Relaxed point defects in LiTi2Cu3O6 (C2/m)

Each is one defect in a periodic cell, named by the atoms that it adds and removes. Nearby atoms may have rearranged, and its site needn't be the most stable one. Unless it was free, the lattice is the bulk crystal's, which may come from another functional.

O in place of one Li atom (Cu24Li7O49Ti16, charge -1), loosely relaxed in r2SCAN:
96
Lattice="10.3663 0 -0.0067 -1.7298 8.9537 5.7123 -1.7298 -8.9537 5.7123" pbc="T T T"
O 4.245 -1.597 1.023
O 7.003 0.036 1.02
O 4.306 1.612 1.037
O 9.379 1.646 1.06
O 9.223 -1.773 1.182
O 2.119 0.112 1.199
Cu 6.844 -2.999 2.824
Cu 4.307 -1.506 2.842
Cu 6.846 0.047 2.825
Cu 6.93 2.969 2.839
Cu 9.492 4.448 2.847
Cu 4.323 -4.461 2.852
Cu 1.697 -2.947 2.864
Cu 9.438 -1.634 2.941
Cu 4.317 1.526 2.865
Cu 9.434 1.569 2.87
Cu 1.722 2.996 2.88
Cu 1.895 0.019 2.968
O 6.924 -2.915 4.645
O 6.747 0.016 4.634
O 4.353 -7.329 4.678
O -0.762 -7.243 4.662
O 6.995 -6.056 4.666
O 1.809 -6.044 4.701
O -0.972 -4.483 4.672
O 4.203 -4.46 4.668
O 1.753 -2.869 4.691
O -0.769 -1.562 4.732
O 4.358 -1.56 4.661
O 1.603 -0.013 4.747
O -0.836 1.577 4.697
O 4.33 1.597 4.691
O 1.76 2.907 4.701
O 6.947 2.91 4.667
O -1.053 4.432 4.679
O 4.178 4.449 4.665
O 1.773 6.046 4.694
O 6.981 6.12 4.654
O -1.181 7.891 5.313
Ti 6.07 -7.466 5.604
Ti 3.433 -2.986 5.608
Ti 8.617 -3.014 5.563
Ti 0.85 1.497 5.643
Ti 6.036 1.51 5.614
Ti 3.425 5.974 5.608
Li 3.441 -8.944 5.707
Ti 0.847 -7.45 5.674
Li 0.861 -4.479 5.707
Li 6.045 -4.475 5.717
Ti 6.009 -1.481 5.743
Li 3.437 0.012 5.73
Li 8.618 0.013 5.662
Li 0.844 4.488 5.724
Li 6.015 4.49 5.694
Ti 8.585 6.011 5.704
Ti -1.726 -6.016 5.815
Ti 3.467 -5.965 5.8
Ti -1.732 3.001 5.781
Ti 3.442 2.994 5.807
Ti 0.812 7.494 5.844
Ti 6.013 7.482 5.795
Ti 0.843 -1.5 5.875
O 7.728 -1.521 6.58
O 5.148 -6.03 6.725
O 2.709 -4.434 6.744
O 7.9 -4.43 6.733
O 5.117 -2.875 6.723
O 5.286 0.014 6.725
O 7.669 1.584 6.731
O 5.126 2.903 6.736
O 2.686 4.483 6.747
O 7.869 4.493 6.742
O -0.068 6.013 6.743
O 5.052 6.04 6.714
O -0.05 -6.045 6.772
O -0.08 -2.919 6.759
O 2.556 -1.585 6.752
O 0.099 0.025 6.777
O 2.508 1.588 6.754
O -0.074 2.885 6.762
Cu -2.455 -1.593 8.345
Cu 5.161 -2.911 8.547
Cu 5.09 -0.004 8.533
Cu 2.572 -4.473 8.56
Cu -0.015 -3.006 8.582
Cu 2.61 -1.513 8.569
Cu -0.065 0.008 8.582
Cu 2.573 1.551 8.574
Cu 7.772 1.597 8.555
Cu -0.011 2.948 8.589
Cu 5.204 2.979 8.558
Cu 7.757 4.472 8.562
O -2.263 -1.979 10.076
O 4.908 -0.018 10.332
O 2.6 -1.574 10.389
O -0.21 -0.025 10.39

O in place of one Li atom (Cu24Li7O49Ti16, charge -3), loosely relaxed in r2SCAN:
96
Lattice="10.3663 0 -0.0067 -1.7298 8.9537 5.7123 -1.7298 -8.9537 5.7123" pbc="T T T"
O 7.092 -0.045 1.015
O 4.379 -1.573 1.06
O 1.978 0.007 1.105
O 4.243 1.639 1.078
O 9.401 1.717 1.122
Cu 9.482 -1.636 2.747
Cu 1.645 -2.962 2.838
Cu 6.949 -0.11 2.826
Cu 9.501 4.446 2.846
Cu 4.308 -4.469 2.892
Cu -0.772 -4.413 2.893
Cu 6.95 -2.869 2.857
Cu 4.377 -1.505 2.881
Cu 1.804 0.019 2.898
Cu -0.88 1.602 2.926
Cu 4.255 1.553 2.894
Cu 1.733 2.949 2.88
Cu 6.896 3.095 2.896
Cu 4.339 4.489 2.897
O -0.781 -1.595 4.612
O 6.78 -0.016 4.642
O -0.787 -7.306 4.66
O 4.296 -7.289 4.736
O 1.745 -6.015 4.721
O 6.95 -5.994 4.735
O -0.965 -4.458 4.704
O 4.173 -4.439 4.705
O 1.778 -2.874 4.668
O 6.954 -2.89 4.687
O 4.373 -1.575 4.704
O 1.616 0.018 4.701
O -0.803 1.581 4.735
O 4.353 1.579 4.715
O 1.789 2.895 4.712
O 7.001 2.852 4.704
O 4.179 4.418 4.718
O -0.982 4.452 4.666
O 1.903 6.057 4.727
O 6.734 5.594 4.805
Ti 8.582 6.132 5.324
Ti 6.26 7.484 5.351
Ti 6.071 1.477 5.62
Ti 0.836 -7.511 5.695
Ti 3.405 -5.962 5.745
Ti 8.619 -6.008 5.693
Li 6.027 -4.471 5.702
Ti 3.419 -2.97 5.722
Ti 8.615 -2.992 5.691
Ti 0.822 -1.482 5.716
Li 3.447 0.012 5.738
Li 8.631 0.025 5.676
Ti 0.85 1.513 5.69
Li 0.873 4.52 5.683
Ti 3.586 5.986 5.733
Li 0.83 -4.49 5.77
Ti 6.017 -1.508 5.788
Ti 3.461 2.994 5.825
Ti -1.742 3.06 5.846
Ti 6.005 -7.446 5.885
Ti 0.915 7.403 5.857
Li 6.042 4.433 6.028
O 7.707 7.285 6.617
O 7.907 -4.421 6.749
O 2.522 -1.547 6.725
O 7.743 -1.533 6.689
O 5.323 0.004 6.729
O 7.714 1.562 6.74
O -0.093 6.071 6.723
O -0.089 -6.073 6.77
O 5.06 -5.97 6.787
O 2.659 -4.414 6.775
O -0.062 -2.853 6.762
O 5.113 -2.879 6.79
O 0.11 -0.003 6.757
O 2.517 1.579 6.787
O -0.03 2.902 6.782
O 5.136 2.853 6.789
O 2.728 4.484 6.794
O 7.947 4.476 6.795
O 5.153 6.089 6.761
Cu 2.55 -1.514 8.543
Cu -2.423 -1.395 8.509
Cu 5.209 0.168 8.541
Cu 5.063 -3.203 8.636
Cu 0.045 -2.909 8.607
Cu 0 -0.013 8.591
Cu 7.763 1.48 8.559
Cu 2.575 1.55 8.62
Cu 5.158 2.896 8.622
Cu -0.007 2.996 8.608
O 5.991 -1.574 9.654
O -2.122 -1.706 10.275
O 4.766 0.311 10.296
O 2.691 -1.589 10.35
O -0.058 0.042 10.422
Li 1.766 -0.009 11.408

O in place of one Li atom (Cu24Li7O49Ti16, charge -2, atomic moments summing to 1 μB), loosely relaxed in r2SCAN:
96
Lattice="10.3663 0 -0.0067 -1.7298 8.9537 5.7123 -1.7298 -8.9537 5.7123" pbc="T T T"
Li 5.216 -0.001 -0.003
O 7.085 -0.052 1.015
O 4.351 -1.578 1.069
O 1.976 0.014 1.111
O 4.256 1.639 1.074
O 9.415 1.721 1.128
Cu 9.489 -1.616 2.724
Cu 1.642 -2.961 2.833
Cu 6.934 -2.849 2.848
Cu 6.936 -0.106 2.828
Cu -0.82 4.446 2.847
Cu 4.311 -4.469 2.89
Cu -0.758 -4.412 2.882
Cu 4.369 -1.502 2.893
Cu 1.804 0.019 2.904
Cu 4.264 1.544 2.891
Cu -0.864 1.606 2.931
Cu 1.728 2.947 2.883
Cu 6.907 3.029 2.897
Cu 4.315 4.482 2.896
O -0.775 -1.594 4.593
O 6.774 -0.015 4.645
O -0.773 -7.296 4.661
O 4.326 -7.303 4.743
O 1.761 -6.013 4.723
O 6.955 -6.011 4.735
O -0.961 -4.458 4.692
O 4.184 -4.441 4.705
O 1.783 -2.877 4.666
O 6.952 -2.882 4.68
O 4.381 -1.575 4.719
O 1.62 0.02 4.706
O -0.799 1.587 4.739
O 4.355 1.578 4.714
O 1.792 2.892 4.714
O 7.003 2.852 4.705
O 4.169 4.428 4.714
O -0.981 4.451 4.657
O 1.871 6.073 4.718
O 6.739 5.594 4.814
Ti 8.597 6.101 5.355
Ti 6.21 7.484 5.375
Ti 6.064 1.475 5.622
Ti 0.839 -7.501 5.709
Ti 3.418 -5.969 5.726
Ti 8.631 -5.998 5.689
Li 6.037 -4.471 5.703
Ti 3.419 -2.971 5.713
Ti 8.62 -2.986 5.668
Ti 0.822 -1.481 5.712
Li 8.633 0.023 5.669
Ti 0.852 1.507 5.699
Li 0.872 4.518 5.685
Ti 3.551 5.987 5.737
Li 0.84 -4.484 5.774
Ti 6.025 -1.507 5.801
Li 3.449 0.009 5.755
Ti 3.457 2.989 5.817
Ti 0.896 7.422 5.848
Ti 6.033 -7.446 5.901
Ti -1.733 3.048 5.854
Li 6.034 4.432 6.047
O 7.7 7.292 6.584
O 7.918 -4.418 6.739
O 2.517 -1.558 6.726
O 7.751 -1.537 6.688
O 7.717 1.571 6.741
O -0.112 6.076 6.715
O 5.144 6.109 6.747
O -0.079 -6.066 6.772
O 5.078 -5.974 6.796
O 2.684 -4.417 6.787
O -0.066 -2.85 6.754
O 5.117 -2.882 6.806
O 0.11 -0.002 6.759
O 5.343 0.007 6.752
O 2.521 1.583 6.795
O -0.028 2.909 6.784
O 5.133 2.854 6.79
O 2.727 4.488 6.79
O 7.953 4.492 6.78
Cu 2.492 -1.501 8.542
Cu -2.424 -1.398 8.511
Cu 0.018 -2.895 8.598
Cu -0.007 -0.018 8.593
Cu 5.319 0.168 8.581
Cu -2.585 1.499 8.567
Cu 2.579 1.562 8.626
Cu 5.157 2.882 8.622
Cu -0.006 3.006 8.61
Cu 5.054 -3.224 8.665
O 5.866 -1.652 9.472
O -2.212 -1.66 10.298
O 2.669 -1.586 10.346
O 4.846 0.278 10.336
O -0.077 0.039 10.424

O in place of one Cu atom (Cu23Li8O49Ti16, charge -1), loosely relaxed in r2SCAN:
96
Lattice="10.3663 0 -0.0067 -1.7298 8.9537 5.7123 -1.7298 -8.9537 5.7123" pbc="T T T"
O 4.261 -1.596 1.025
O 9.443 -1.576 1.034
O 4.288 1.569 1.046
O 1.847 -0.001 1.06
O 7.029 0.023 1.051
Cu 4.337 -1.519 2.848
Cu 9.504 1.495 2.837
Cu 6.87 -3.012 2.869
Cu 1.705 -2.893 2.866
Cu -0.819 -1.463 2.853
Cu 1.694 -0.021 2.878
Cu 6.881 0.028 2.872
Cu 4.374 1.486 2.871
Cu 6.834 2.897 2.858
Cu 1.434 3.145 2.856
O -0.979 -4.486 4.625
O 1.793 -6.08 4.694
O 6.951 -6.014 4.692
O 4.198 -4.488 4.663
O 1.776 -2.875 4.69
O 6.945 -2.935 4.701
O 4.397 -1.587 4.674
O -0.773 -1.53 4.674
O 1.612 -0.009 4.698
O 6.773 -0.024 4.693
O -0.829 1.577 4.674
O 4.365 1.578 4.694
O 1.777 2.888 4.671
O 6.956 2.879 4.676
O 4.198 4.469 4.662
O 1.762 6.071 4.671
O 6.943 6.082 4.679
O -0.974 4.471 4.786
Ti -1.692 -6.031 5.639
Ti 3.452 -2.977 5.624
Ti -1.686 -2.939 5.572
Ti 0.858 1.5 5.634
Ti 8.646 5.929 5.621
Ti 3.427 5.975 5.63
Ti 6.048 -7.462 5.686
Ti 3.451 -5.966 5.74
Li 0.872 -4.478 5.706
Li 3.456 0.005 5.703
Li 8.633 0.028 5.71
Ti 6.062 1.501 5.715
Ti -1.714 3.031 5.705
Ti 3.434 2.971 5.718
Li 6.025 4.476 5.709
Ti 0.859 7.455 5.723
Li 8.632 8.924 5.716
Ti 0.876 -7.465 5.773
Li 6.029 -4.477 5.772
Ti 6.06 -1.501 5.794
Li 0.835 4.477 5.793
Ti 6.053 7.445 5.806
Ti 0.874 -1.482 5.852
O 7.727 -7.35 6.721
O -0.07 -6.082 6.713
O 5.124 -6.06 6.745
O 2.711 -4.469 6.732
O -0.077 -2.882 6.71
O 5.109 -2.902 6.745
O 7.746 -1.601 6.723
O 2.518 1.592 6.741
O 7.696 1.574 6.743
O 5.113 2.883 6.748
O 2.71 4.484 6.733
O 7.821 4.483 6.724
O 8.064 -4.469 6.756
O 2.573 -1.583 6.752
O 0.112 0.017 6.769
O 5.298 -0.01 6.765
O -0.069 2.857 6.758
O -0.08 6.088 6.757
O 5.1 6.064 6.754
O -1.885 -4.467 8.17
Cu 7.691 4.484 8.521
Cu 2.633 -4.472 8.556
Cu -0.299 -3.132 8.565
Cu 5.086 -2.899 8.572
Cu -2.57 -1.487 8.558
Cu 2.655 -1.508 8.578
Cu -0.041 0.016 8.587
Cu 5.163 -0.034 8.585
Cu -2.572 1.443 8.561
Cu 2.576 1.53 8.565
Cu 0 2.885 8.58
Cu 5.152 3.016 8.573
Cu 2.627 4.474 8.556
O -2.545 -1.575 10.388
O 2.648 -1.576 10.403
O -0.129 -0.005 10.408
O 5.047 0.005 10.404
O -2.518 1.532 10.382
O 2.649 1.593 10.389
Li 1.724 -0.008 11.407

O in place of one Cu atom (Cu23Li8O49Ti16, charge -3), loosely relaxed in r2SCAN:
96
Lattice="10.3663 0 -0.0067 -1.7298 8.9537 5.7123 -1.7298 -8.9537 5.7123" pbc="T T T"
O 6.774 -0.235 0.953
O 1.932 0 1
O 4.331 1.593 1.031
O 9.382 -1.627 1.14
O 8.064 1.131 2.446
Cu 4.303 -4.458 2.841
Cu 1.84 -3.002 2.823
Cu 6.531 -0.163 2.84
Cu 1.877 0.027 2.823
Cu 1.863 2.997 2.843
Cu 6.798 -2.917 2.851
Cu 4.333 -1.543 2.855
Cu 9.112 -0.464 2.944
Cu 4.336 1.512 2.871
Cu 6.887 3.017 2.904
Cu 4.391 4.394 2.861
O -0.803 -1.528 4.549
O -0.916 -4.426 4.634
O 1.811 -2.907 4.644
O 1.647 0.03 4.633
O 1.783 6.038 4.62
O 4.456 -7.407 4.738
O 1.868 -6.066 4.658
O 4.228 -4.455 4.661
O 6.953 -2.88 4.676
O 4.378 -1.599 4.708
O 6.659 -0.004 4.711
O -0.773 1.593 4.708
O 4.373 1.566 4.716
O 1.802 2.874 4.67
O 6.913 2.904 4.738
O 4.201 4.411 4.686
O -0.982 4.502 4.652
O 6.996 6.031 4.709
O 6.977 -6.051 4.785
Ti 8.685 2.985 5.535
Ti 3.579 -6.039 5.619
Ti -1.691 -2.954 5.584
Ti 0.85 -1.48 5.56
Ti 0.885 7.466 5.587
Ti 8.623 -5.975 5.681
Li 0.909 -4.474 5.694
Li 6.083 -4.49 5.699
Li 3.436 -0.014 5.724
Ti 0.825 1.52 5.691
Ti 3.457 2.939 5.739
Li 0.855 4.491 5.689
Ti 3.47 5.936 5.721
Ti 6.039 7.447 5.684
Ti 0.906 -7.402 5.77
Ti 3.449 -3.015 5.775
Ti 6.029 -1.487 5.766
Li -1.704 0.02 5.776
Ti 6.065 1.476 5.799
Li 6.052 4.447 5.754
Ti -1.78 6.019 5.893
Ti 6.194 -7.562 6.313
O 8.084 -7.404 6.634
O 0.064 -5.994 6.729
O 2.734 -4.48 6.746
O 7.983 -4.43 6.72
O -0.046 -2.83 6.666
O 2.517 -1.575 6.691
O 7.744 -1.573 6.719
O 0.148 -0.016 6.706
O 7.746 1.566 6.712
O -0.048 2.925 6.727
O 7.922 4.443 6.742
O 2.673 4.454 6.732
O 5.101 5.979 6.736
O -0.026 6.075 6.721
O 2.51 7.306 6.718
O 5.148 -5.958 6.766
O 5.129 -2.907 6.778
O 2.524 1.58 6.786
O 5.093 2.855 6.831
O 5.306 -0.016 6.871
Cu -2.553 -4.361 8.546
Cu -0.022 -2.933 8.498
Cu 2.581 -1.576 8.507
Cu 0.059 -0.022 8.53
Cu -2.486 1.595 8.528
Cu 0.032 2.997 8.549
Cu 5.203 -3.067 8.602
Cu -2.573 -1.572 8.564
Cu 2.686 1.497 8.619
Cu -2.488 4.395 8.554
Cu 5.123 0.067 8.708
Cu 5.131 2.868 8.674
O 2.641 -1.712 10.311
O -2.381 1.644 10.33
O -2.564 -1.571 10.404
O -0.064 -0.005 10.351
O 5.079 0.018 10.553
Li 1.736 -0.029 11.309
Li -3.369 0.054 11.309

O in place of one Cu atom (Cu23Li8O49Ti16, charge -2, atomic moments summing to 1 μB), loosely relaxed in r2SCAN:
96
Lattice="10.3663 0 -0.0067 -1.7298 8.9537 5.7123 -1.7298 -8.9537 5.7123" pbc="T T T"
O 6.775 -0.197 0.947
O 1.921 -0.001 1.01
O 4.321 1.594 1.033
O 9.379 -1.616 1.119
O 8.04 1.037 2.492
Cu 1.831 -3.01 2.832
Cu 6.821 -2.935 2.848
Cu 6.559 -0.123 2.803
Cu 1.871 0.028 2.831
Cu 1.846 2.999 2.848
Cu 4.323 -1.551 2.85
Cu 4.314 1.536 2.868
Cu 6.933 3.004 2.899
Cu 4.384 4.407 2.863
Cu 9.147 -0.479 2.976
O -0.934 -4.441 4.64
O -0.786 -1.547 4.559
O 1.654 0.029 4.64
O 1.788 6.048 4.629
O 4.466 -7.403 4.737
O 1.858 -6.07 4.665
O 4.231 -4.463 4.664
O 1.82 -2.913 4.65
O 6.961 -2.87 4.666
O 4.395 -1.603 4.686
O 6.668 -0.004 4.684
O -0.763 1.6 4.711
O 4.381 1.576 4.706
O 1.805 2.881 4.674
O 6.926 2.904 4.731
O 4.204 4.429 4.688
O -0.981 4.51 4.657
O 6.995 6.03 4.703
O 6.964 -6.073 4.773
Ti -1.673 2.989 5.55
Ti 3.563 -6.032 5.616
Ti -1.685 -2.962 5.601
Ti 0.864 -1.48 5.568
Ti 6.049 7.42 5.648
Ti 0.877 7.474 5.587
Ti 8.61 -5.975 5.686
Li 0.904 -4.477 5.703
Li 6.079 -4.495 5.692
Li 3.449 -0.012 5.715
Ti 0.83 1.519 5.702
Ti 3.457 2.937 5.728
Li 0.858 4.493 5.693
Ti 3.46 5.933 5.72
Ti 0.893 -7.406 5.779
Ti 3.453 -3.013 5.777
Ti 6.041 -1.491 5.765
Li -1.697 0.023 5.787
Ti 6.077 1.493 5.795
Li 6.055 4.446 5.755
Ti -1.764 6.017 5.905
Ti 6.163 -7.566 6.211
O 7.999 -7.39 6.668
O 0.036 -6.003 6.736
O 2.747 -4.486 6.749
O 7.967 -4.433 6.722
O -0.042 -2.835 6.672
O 2.535 -1.577 6.694
O 7.748 -1.572 6.718
O 0.156 -0.018 6.711
O 7.747 1.567 6.721
O -0.044 2.925 6.732
O 7.922 4.449 6.747
O 2.687 4.461 6.736
O 5.106 6.009 6.735
O -0.022 6.079 6.732
O 2.517 7.323 6.724
O 5.156 -5.994 6.765
O 5.139 -2.905 6.768
O 5.315 -0.014 6.844
O 2.536 1.587 6.784
O 5.105 2.86 6.817
Cu -2.571 -4.357 8.549
Cu -0.016 -2.925 8.505
Cu 2.587 -1.563 8.511
Cu 0.051 -0.017 8.535
Cu -2.498 1.584 8.544
Cu 5.223 -3.062 8.593
Cu -2.575 -1.568 8.566
Cu 2.691 1.504 8.616
Cu 0.024 2.991 8.555
Cu -2.497 4.393 8.559
Cu 2.582 4.478 8.557
Cu 5.12 0.058 8.677
Cu 5.133 2.866 8.66
O 2.648 -1.696 10.318
O -2.563 -1.571 10.406
O -0.078 0.002 10.356
O -2.416 1.634 10.354
O 5.063 0.019 10.521
Li -3.391 0.047 11.338
Li 1.721 -0.022 11.308

O in place of one Ti atom (Cu24Li8O49Ti15, charge -2), loosely relaxed in r2SCAN:
96
Lattice="10.3663 0 -0.0067 -1.7298 8.9537 5.7123 -1.7298 -8.9537 5.7123" pbc="T T T"
Li 10.318 -0.014 0.089
O 4.226 -1.561 1.036
O 9.383 -1.63 1.046
O 6.931 -0.091 1.016
O 1.828 0.015 1.058
O 9.354 1.294 1.17
Cu -0.733 -4.305 2.822
Cu 6.914 -2.941 2.847
Cu 6.812 -0.051 2.834
Cu 4.372 1.507 2.819
Cu 6.915 2.971 2.833
Cu 1.724 -2.916 2.86
Cu 4.309 -1.509 2.865
Cu 9.454 -1.485 2.875
Cu 1.707 0.033 2.883
Cu -0.802 1.463 2.932
Cu 1.654 3.017 2.896
O 7.173 -6.359 4.585
O -0.76 -4.096 4.582
O 6.759 0.026 4.649
O 4.368 1.584 4.644
O 4.165 4.506 4.65
O 1.754 -6.06 4.69
O 4.226 -4.461 4.664
O 6.972 -2.908 4.668
O 1.823 -2.848 4.68
O 4.385 -1.586 4.686
O -0.812 -1.42 4.704
O 1.626 0.058 4.708
O -0.775 1.592 4.736
O 1.734 2.924 4.714
O 6.955 2.89 4.659
O -0.975 4.49 4.698
O 6.957 6.016 4.68
O 1.755 6.071 4.707
O 8.587 -6.226 4.849
Ti 3.489 -5.979 5.583
Ti 0.812 -1.486 5.609
Ti 3.45 2.992 5.569
Ti 8.63 2.988 5.608
Ti 6.004 7.414 5.6
Ti 0.831 7.529 5.613
Li 0.826 -4.465 5.709
Ti 6.124 -1.518 5.669
Li -1.727 -0.002 5.731
Li 3.459 -0.013 5.694
Li 0.841 4.494 5.735
Li 6.03 4.464 5.707
Ti -1.691 -3.136 5.78
Ti 3.462 -2.943 5.786
Ti 6.041 1.47 5.771
Ti -1.74 5.971 5.824
Ti 3.403 5.98 5.819
Ti 6.127 -7.553 5.948
Ti 0.808 -7.327 5.907
Li 6.123 -4.462 5.856
Ti 0.879 1.502 5.855
O 2.581 -7.377 6.708
O 5.17 -6.052 6.713
O 2.772 -4.486 6.733
O 5.153 -2.875 6.746
O 2.555 -1.558 6.74
O 7.7 -1.509 6.73
O 5.284 0.013 6.741
O 2.581 1.615 6.743
O 7.721 1.575 6.71
O 5.107 2.917 6.683
O 7.871 4.445 6.725
O 2.693 4.462 6.742
O 5.103 6.028 6.734
O -0.069 6.087 6.749
O 0.121 -5.99 6.829
O 7.826 -4.348 6.806
O -0.011 -2.814 6.783
O 0.145 0.021 6.789
O -0.081 2.918 6.768
Cu 2.603 -4.458 8.545
Cu -2.557 1.351 8.523
Cu 5.167 2.801 8.493
Cu 7.762 -4.439 8.584
Cu 5.208 -2.97 8.567
Cu -0.007 -2.891 8.595
Cu 2.571 -1.553 8.558
Cu 7.751 -1.501 8.557
Cu -0.063 0.03 8.589
Cu 5.127 -0.021 8.564
Cu 2.694 1.567 8.564
Cu -0.056 2.952 8.588
Cu 2.624 4.477 8.564
O -2.586 -1.585 10.401
O 2.586 -1.617 10.381
O 5.02 -0.062 10.393
O -0.179 0.037 10.394
O -2.719 1.441 10.354
O 2.705 1.605 10.378
Li 1.702 0.024 11.387

O in place of one Ti atom (Cu24Li8O49Ti15, charge -4), loosely relaxed in r2SCAN:
96
Lattice="10.3663 0 -0.0067 -1.7298 8.9537 5.7123 -1.7298 -8.9537 5.7123" pbc="T T T"
O 4.258 -1.63 1.044
O 9.423 -1.607 1.02
O 6.904 -0.07 0.971
O 4.25 1.547 1.012
O 1.847 -0.018 1.063
O 9.222 1.309 1.133
Cu 1.701 -2.959 2.844
Cu 6.917 -2.953 2.818
Cu 6.837 -0.011 2.783
Cu 4.252 1.523 2.833
Cu 6.897 2.987 2.815
Cu 4.322 -4.484 2.872
Cu 4.303 -1.534 2.864
Cu 9.472 -1.472 2.852
Cu 1.732 0.023 2.876
Cu 9.421 1.375 2.893
Cu 4.331 4.471 2.864
Cu 1.926 3.103 3.03
O 6.803 -6.058 4.587
O -0.895 -4.23 4.555
O 6.934 -2.853 4.635
O 6.747 0.018 4.601
O 6.953 2.911 4.633
O 1.719 -6.03 4.685
O 4.145 -4.473 4.671
O 1.77 -2.864 4.666
O 4.36 -1.574 4.682
O -0.805 -1.463 4.684
O 1.613 0.051 4.697
O -0.782 1.585 4.697
O 4.325 1.603 4.663
O -0.976 4.456 4.679
O 4.179 4.452 4.683
O 1.77 6.027 4.694
O 6.965 6.05 4.667
O 1.75 2.929 4.804
Li 0.799 -4.43 5.564
Ti 6.027 1.476 5.624
Li 3.419 -8.915 5.712
Li 8.588 -8.848 5.718
Ti 0.613 -7.357 5.658
Ti 6.177 -7.35 5.663
Ti 3.413 -6.064 5.73
Li 6.117 -4.543 5.684
Ti 8.619 -3.157 5.7
Ti 3.453 -3 5.709
Ti 0.8 -1.501 5.668
Ti 6.085 -1.513 5.72
Li 3.441 -0.033 5.702
Li 8.624 -0.011 5.674
Ti 8.624 2.99 5.675
Li 0.841 4.497 5.746
Li 6.042 4.495 5.683
Ti 3.442 5.979 5.686
Ti 8.625 5.99 5.685
Ti 0.865 7.524 5.693
Ti 6.01 7.522 5.726
Ti 0.85 1.486 5.772
Ti 3.457 2.989 5.781
O -0.761 -6.301 6.317
O 7.692 1.573 6.646
O 5.099 -6.044 6.717
O 5.125 -2.856 6.736
O 2.527 -1.572 6.715
O 7.7 -1.475 6.692
O 5.281 0.039 6.701
O 5.157 2.904 6.705
O 7.864 4.452 6.695
O 5.121 6.028 6.706
O -0.085 6.052 6.738
O 2.77 -4.448 6.769
O 7.751 -4.266 6.807
O -0.065 -2.828 6.754
O 0.13 0.021 6.787
O 2.556 1.567 6.776
O -0.098 2.898 6.766
O 2.717 4.48 6.772
O 0.427 -5.709 6.977
Cu 7.806 1.314 8.432
Cu -2.565 -1.481 8.529
Cu 2.575 -1.524 8.533
Cu 5.155 0.002 8.521
Cu 5.151 2.982 8.526
Cu -2.564 4.565 8.508
Cu 7.684 -4.385 8.572
Cu 5.192 -2.964 8.559
Cu -0.033 -2.934 8.576
Cu 0.02 -0.027 8.606
Cu 2.596 1.491 8.596
Cu -0.063 2.977 8.584
O -2.417 1.115 10.177
O 5.016 -0.04 10.335
O -2.515 -1.662 10.359
O 2.621 -1.632 10.352
O -0.052 -0.063 10.422
O 2.562 1.559 10.406

O in place of one Ti atom (Cu24Li8O49Ti15, charge -3, atomic moments summing to 1 μB), loosely relaxed in r2SCAN:
96
Lattice="10.3663 0 -0.0067 -1.7298 8.9537 5.7123 -1.7298 -8.9537 5.7123" pbc="T T T"
O 6.889 -0.071 0.971
O 4.209 1.579 1.039
O 1.829 -0.098 1.052
O 9.213 1.279 1.126
Cu 1.691 -2.909 2.809
Cu 6.908 -2.94 2.818
Cu 4.306 -1.553 2.836
Cu 9.49 -1.496 2.841
Cu 6.87 -0.015 2.787
Cu 4.29 1.531 2.847
Cu 6.914 2.952 2.822
Cu 1.721 -0.113 2.864
Cu 9.337 1.33 2.895
Cu 2.168 3.276 2.964
O 6.782 -6.063 4.585
O -0.915 -4.318 4.567
O 1.769 -2.853 4.64
O 6.938 -2.865 4.637
O 6.769 0.01 4.608
O 6.979 2.888 4.643
O 1.737 -6.056 4.678
O 4.137 -4.484 4.654
O 4.373 -1.583 4.657
O -0.791 -1.499 4.674
O 1.618 0.038 4.675
O -0.805 1.586 4.693
O 4.339 1.602 4.668
O 1.804 2.916 4.717
O -0.991 4.446 4.675
O 4.199 4.454 4.67
O 1.77 6.027 4.667
O 6.944 6.048 4.652
Li 0.817 -4.423 5.37
Ti 6.04 1.469 5.588
Ti 8.626 5.983 5.621
Li 3.396 -8.911 5.718
Li 8.581 -8.86 5.685
Ti 6.158 -7.348 5.665
Ti 3.403 -6.05 5.688
Li 6.104 -4.547 5.7
Ti 8.611 -3.194 5.679
Ti 3.435 -2.987 5.658
Ti 0.779 -1.494 5.716
Ti 6.08 -1.525 5.744
Li 3.452 -0.031 5.692
Li 8.63 -0.024 5.69
Ti 0.862 1.491 5.65
Li 0.851 4.496 5.728
Li 6.049 4.492 5.666
Ti 3.471 5.99 5.659
Ti 0.869 7.505 5.663
Ti 6.026 7.531 5.738
Ti 0.605 -7.37 5.787
Ti -1.734 2.988 5.782
Ti 3.47 2.98 5.843
O 5.083 -6.053 6.724
O 5.114 -2.869 6.725
O 2.533 -1.575 6.704
O 7.713 -1.495 6.684
O 5.289 0.03 6.696
O 7.686 1.578 6.704
O -0.058 2.902 6.744
O 5.17 2.907 6.706
O 2.704 4.484 6.746
O 7.852 4.473 6.695
O -0.097 6.05 6.697
O 5.106 6.033 6.705
O 2.523 7.332 6.722
O 7.689 7.33 6.72
O 2.759 -4.442 6.753
O 7.766 -4.295 6.807
O -0.074 -2.83 6.751
O 0.145 0.043 6.773
O 2.542 1.577 6.76
O 0.354 -5.602 6.857
O -0.699 -6.596 7.117
Cu 5.174 -2.963 8.545
Cu 2.596 -1.522 8.52
Cu 7.777 -1.496 8.506
Cu 5.144 -0.001 8.514
Cu 7.771 1.487 8.526
Cu 5.162 2.976 8.527
Cu 7.767 4.523 8.505
Cu 2.648 -4.464 8.568
Cu 7.641 -4.394 8.571
Cu -0.027 -2.93 8.562
Cu 0.007 0.064 8.601
Cu 2.563 1.49 8.585
Cu -0.026 2.915 8.572
Cu 2.599 4.468 8.565
O -2.549 -1.599 10.337
O 2.62 -1.622 10.336
O 5.018 -0.039 10.328
O -2.433 1.442 10.307
O -0.13 0.007 10.425
O 2.551 1.546 10.403
